Relaxed point defects in TlHoW2O8 (C2/c)

Each is one defect in a periodic cell, named by the atoms that it adds and removes. Nearby atoms may have rearranged, and its site needn't be the most stable one. Unless it was free, the lattice is the bulk crystal's, which may come from another functional.

One Tl vacancy (Ho8O64Tl7W16), relaxed in r2SCAN:
95
Lattice="10.6675 0 -0.1617 11.7151 0 11.2301 6.9051 -10.4225 17.0069" pbc="T T T"
O 7.811 -0.878 1.653
O 5.239 -0.758 2.434
O 2.556 -1.135 2.974
O 10.059 -1.649 3.406
W 14.593 -0.004 3.953
Tl 7.064 -2.166 4.171
W 10.216 -0.012 4.195
O 4.076 -1.631 4.929
O 11.593 -1.128 5.348
O 8.885 -0.777 5.909
O 12.992 -3.576 6.222
O 6.3 -0.851 6.7
Ho 15.323 -2.368 6.898
Tl 9.989 -3.074 6.978
O 13.678 -0.851 7.256
O 6.986 -3.576 7.734
O 11.092 -0.777 8.048
O 14.521 -4.074 8.166
O 8.385 -1.128 8.609
O 11.795 -4.435 8.712
O 15.902 -1.631 9.028
O 9.219 -4.354 9.515
W 20.429 -0.012 9.6
W 15.099 -5.224 9.654
Tl 12.914 -2.166 9.786
W 16.052 -0.004 9.842
W 10.728 -5.222 9.919
Ho 7.574 -2.842 9.863
O 16.597 -4.343 10.079
O 9.918 -1.649 10.551
O 14.028 -4.444 10.879
O 12.118 -6.343 11.046
O 17.422 -1.135 10.983
O 11.32 -4.09 11.417
O 14.738 -0.758 11.523
O 9.404 -5.976 11.598
O 18.825 -3.582 11.833
O 12.166 -0.878 12.303
O 6.819 -6.08 12.393
W 12.706 -5.207 12.539
Ho 21.18 -2.372 12.513
Ho 15.846 -7.597 12.593
Tl 15.846 -2.959 12.593
W 8.32 -5.207 12.809
O 14.206 -6.08 12.955
O 12.868 -3.582 13.354
O 11.622 -5.976 13.751
O 20.373 -4.09 13.77
O 8.907 -6.343 14.302
O 17.665 -4.444 14.308
O 16.451 -6.851 14.719
O 15.095 -4.343 15.108
W 20.965 -5.222 15.268
Tl 13.486 -7.393 15.527
W 16.594 -5.224 15.533
Ho 13.451 -2.842 15.486
Ho 8.055 -8.052 15.59
O 22.474 -4.354 15.672
O 17.134 -9.597 15.752
O 10.461 -6.84 16.245
O 19.898 -4.435 16.475
O 14.52 -9.684 16.576
O 17.989 -6.3 16.642
O 17.172 -4.074 17.021
O 11.843 -9.288 17.1
O 15.28 -5.959 17.185
O 19.396 -8.784 17.514
O 12.7 -6.078 18.009
W 13.246 -10.392 18.231
Ho 21.704 -7.578 18.209
W 18.523 -5.218 18.174
W 14.217 -5.218 18.405
W 8.827 -10.392 18.51
O 20.04 -6.078 18.569
O 13.344 -8.784 19.064
O 17.461 -5.959 19.394
O 20.897 -9.288 19.479
O 14.751 -6.3 19.937
O 18.221 -9.684 20.003
O 22.28 -6.84 20.333
O 15.606 -9.597 20.826
Tl 19.254 -7.393 21.052
Ho 14.018 -8.052 21.151
O 23.001 -9.556 21.371
O 16.29 -6.851 21.86
O 20.415 -9.659 22.173
O 17.696 -9.302 22.704
O 25.249 -8.788 23.148
W 19.072 -10.418 23.849
Tl 22.228 -8.248 23.904
W 14.716 -10.418 24.121
O 19.206 -8.788 24.661
O 26.76 -9.302 25.105
O 24.041 -9.659 25.636
O 21.454 -9.556 26.438
